Relaxed structures from a DFT study of CH3 adsorbed on Si(100)-(2×1), with one Cl on each dimer atom

They can include metastable forms and reference structures, such as a clean host or a free molecule. Learned potentials proposed many of the starting structures, and made any amorphous part.

A slab (CCl8H19Si56, net moment 1 μB), relaxed in r2SCAN+rVV10 with the first 32 atoms held:
84
Lattice="10.8715 0 0 0 10.8715 0 0 0 28" pbc="T T F"
H 0.805 0.805 5.004
H 6.24 0.804 5
H 1.913 1.913 5.004
H 7.35 1.914 5
H 3.523 3.523 5.004
H 8.958 3.522 5
H 4.63 4.63 5.004
H 10.068 4.632 5
H 0.804 6.24 5
H 6.241 6.241 5.004
H 7.348 7.348 5.004
H 1.914 7.35 5
H 3.522 8.958 5
H 8.959 8.959 5.004
H 4.632 10.068 5
H 10.066 10.066 5.004
Si 0 0 5.927
Si 5.436 0 5.927
Si 2.718 2.718 5.927
Si 8.154 2.718 5.927
Si 0 5.436 5.927
Si 5.436 5.436 5.927
Si 2.718 8.154 5.927
Si 8.154 8.154 5.927
Si 4.077 1.359 7.286
Si 9.513 1.359 7.286
Si 1.359 4.077 7.286
Si 6.795 4.077 7.286
Si 4.077 6.795 7.286
Si 9.513 6.795 7.286
Si 1.359 9.513 7.286
Si 6.795 9.513 7.286
Si 8.135 0.021 8.639
Si 5.451 2.698 8.648
Si 10.849 2.744 8.638
Si 8.186 5.411 8.644
Si 2.692 5.459 8.638
Si 0.025 8.123 8.644
Si 5.417 8.172 8.639
Si 2.741 10.854 8.648
Si 1.341 1.369 9.933
Si 4.063 4.095 9.937
Si 6.803 6.793 9.915
Si 9.512 9.503 9.915
Si 6.807 1.37 10.069
Si 9.537 4.084 10.084
Si 1.355 6.775 10.082
Si 4.069 9.5 10.072
Si 2.735 2.696 11.24
Si 5.449 5.441 11.239
Si 8.163 8.143 11.242
Si 10.867 10.857 11.239
Si 5.438 0.003 11.432
Si 8.177 2.729 11.466
Si 0.018 5.424 11.513
Si 2.715 8.125 11.469
Si 9.592 1.297 12.713
Si 4.029 1.418 12.702
Si 6.753 4.149 12.71
Si 4.14 6.702 12.72
Si 6.856 9.461 12.679
Si 1.29 9.552 12.707
Si 9.445 6.868 12.765
Si 1.197 4.28 13.295
Si 2.265 0.448 13.899
Si 4.972 3.198 13.904
Si 7.605 5.972 13.943
Si 5.915 7.688 13.89
Si 10.34 8.707 13.948
Si 8.624 10.396 13.906
Si 0.533 2.101 13.992
Si 3.341 4.938 14.073
Cl 0.16 5.302 14.874
Cl 5.499 2.619 15.817
Cl 5.414 8.228 15.818
Cl 2.834 10.8 15.808
Cl 8.048 10.864 15.824
C 3.242 5.379 15.898
Cl 7.881 5.521 15.936
Cl 10.796 8.43 15.939
Cl 0.026 2.179 15.995
H 2.668 6.293 16.052
H 4.251 5.52 16.291
H 2.764 4.566 16.45

A slab (CCl8H19Si56, net moment 1 μB), relaxed in r2SCAN+rVV10 with the first 32 atoms held:
84
Lattice="10.8715 0 0 0 10.8715 0 0 0 28" pbc="T T F"
H 0.805 0.805 5.004
H 6.24 0.804 5
H 1.913 1.913 5.004
H 7.35 1.914 5
H 3.523 3.523 5.004
H 8.958 3.522 5
H 4.63 4.63 5.004
H 10.068 4.632 5
H 0.804 6.24 5
H 6.241 6.241 5.004
H 7.348 7.348 5.004
H 1.914 7.35 5
H 3.522 8.958 5
H 8.959 8.959 5.004
H 4.632 10.068 5
H 10.066 10.066 5.004
Si 0 0 5.927
Si 5.436 0 5.927
Si 2.718 2.718 5.927
Si 8.154 2.718 5.927
Si 0 5.436 5.927
Si 5.436 5.436 5.927
Si 2.718 8.154 5.927
Si 8.154 8.154 5.927
Si 4.077 1.359 7.286
Si 9.513 1.359 7.286
Si 1.359 4.077 7.286
Si 6.795 4.077 7.286
Si 4.077 6.795 7.286
Si 9.513 6.795 7.286
Si 1.359 9.513 7.286
Si 6.795 9.513 7.286
Si 8.129 0.022 8.64
Si 5.455 2.699 8.644
Si 10.857 2.738 8.636
Si 8.172 5.427 8.641
Si 2.698 5.457 8.65
Si 0.027 8.128 8.647
Si 5.422 8.169 8.645
Si 2.733 10.845 8.638
Si 1.361 1.358 9.922
Si 4.081 4.08 9.936
Si 6.805 6.803 9.948
Si 9.51 9.511 9.915
Si 9.531 4.098 10.048
Si 6.791 1.357 10.073
Si 1.364 6.796 10.092
Si 4.053 9.485 10.061
Si 10.848 0.01 11.233
Si 2.72 2.709 11.251
Si 5.428 5.452 11.266
Si 8.18 8.166 11.273
Si 8.166 2.755 11.42
Si 5.404 10.847 11.431
Si 0.018 5.422 11.485
Si 2.723 8.136 11.511
Si 4.026 1.399 12.712
Si 9.577 1.351 12.676
Si 6.759 4.148 12.697
Si 9.461 6.847 12.747
Si 6.803 9.429 12.694
Si 1.283 9.626 12.706
Si 1.464 4.01 12.751
Si 4.114 6.668 12.804
Si 2.218 0.521 13.94
Si 0.501 2.222 13.928
Si 4.986 3.19 13.884
Si 8.384 10.64 13.868
Si 7.659 5.931 13.95
Si 5.931 7.629 13.951
Si 3.256 4.829 14.059
Si 10.806 8.269 14.065
Cl 1.45 7.158 14.94
Cl 7.704 0.47 15.666
Cl 5.504 2.765 15.843
Cl 9.925 8.925 15.822
Cl 10.846 2.682 15.872
C 2.957 4.849 15.925
Cl 8.183 5.432 15.882
Cl 5.475 8.137 15.902
Cl 2.69 10.866 15.878
H 1.918 5.036 16.177
H 3.235 3.873 16.32
H 3.586 5.599 16.409

A slab (CCl8H19Si56, net moment 1 μB), relaxed in r2SCAN+rVV10 with the first 32 atoms held:
84
Lattice="10.8715 0 0 0 10.8715 0 0 0 28" pbc="T T F"
H 0.805 0.805 5.004
H 6.24 0.804 5
H 1.913 1.913 5.004
H 7.35 1.914 5
H 3.523 3.523 5.004
H 8.958 3.522 5
H 4.63 4.63 5.004
H 10.068 4.632 5
H 0.804 6.24 5
H 6.241 6.241 5.004
H 7.348 7.348 5.004
H 1.914 7.35 5
H 3.522 8.958 5
H 8.959 8.959 5.004
H 4.632 10.068 5
H 10.066 10.066 5.004
Si 0 0 5.927
Si 5.436 0 5.927
Si 2.718 2.718 5.927
Si 8.154 2.718 5.927
Si 0 5.436 5.927
Si 5.436 5.436 5.927
Si 2.718 8.154 5.927
Si 8.154 8.154 5.927
Si 4.077 1.359 7.286
Si 9.513 1.359 7.286
Si 1.359 4.077 7.286
Si 6.795 4.077 7.286
Si 4.077 6.795 7.286
Si 9.513 6.795 7.286
Si 1.359 9.513 7.286
Si 6.795 9.513 7.286
Si 8.131 0.024 8.639
Si 5.454 2.7 8.645
Si 10.857 2.736 8.64
Si 8.178 5.423 8.64
Si 0.027 8.127 8.647
Si 5.417 8.169 8.639
Si 2.731 10.849 8.64
Si 2.697 5.457 8.65
Si 1.356 1.355 9.934
Si 4.076 4.076 9.937
Si 6.797 6.796 9.931
Si 9.512 9.514 9.914
Si 6.795 1.36 10.072
Si 9.539 4.1 10.058
Si 1.361 6.792 10.094
Si 4.055 9.488 10.056
Si 8.156 8.171 11.245
Si 2.709 2.719 11.26
Si 5.437 5.442 11.259
Si 10.855 10.864 11.251
Si 8.174 2.751 11.426
Si 5.402 10.854 11.425
Si 0.02 5.428 11.505
Si 2.728 8.134 11.5
Si 4.016 1.397 12.702
Si 9.591 1.35 12.686
Si 6.759 4.138 12.703
Si 9.421 6.864 12.72
Si 6.803 9.436 12.682
Si 1.296 9.598 12.724
Si 1.48 4.027 12.786
Si 4.13 6.676 12.781
Si 2.223 0.507 13.945
Si 0.515 2.222 13.943
Si 4.982 3.173 13.883
Si 7.645 5.934 13.944
Si 5.932 7.641 13.939
Si 8.394 10.629 13.864
Si 3.299 4.861 14.071
Si 10.766 8.258 14.054
Cl 1.205 6.894 14.894
Cl 7.706 0.434 15.668
Cl 5.478 2.672 15.829
Cl 10.039 9.027 15.834
Cl 10.866 2.674 15.891
C 3.125 5.058 15.945
Cl 8.18 5.451 15.877
Cl 5.477 8.162 15.887
Cl 2.71 10.843 15.877
H 2.123 4.782 16.274
H 3.327 6.082 16.253
H 3.841 4.403 16.438
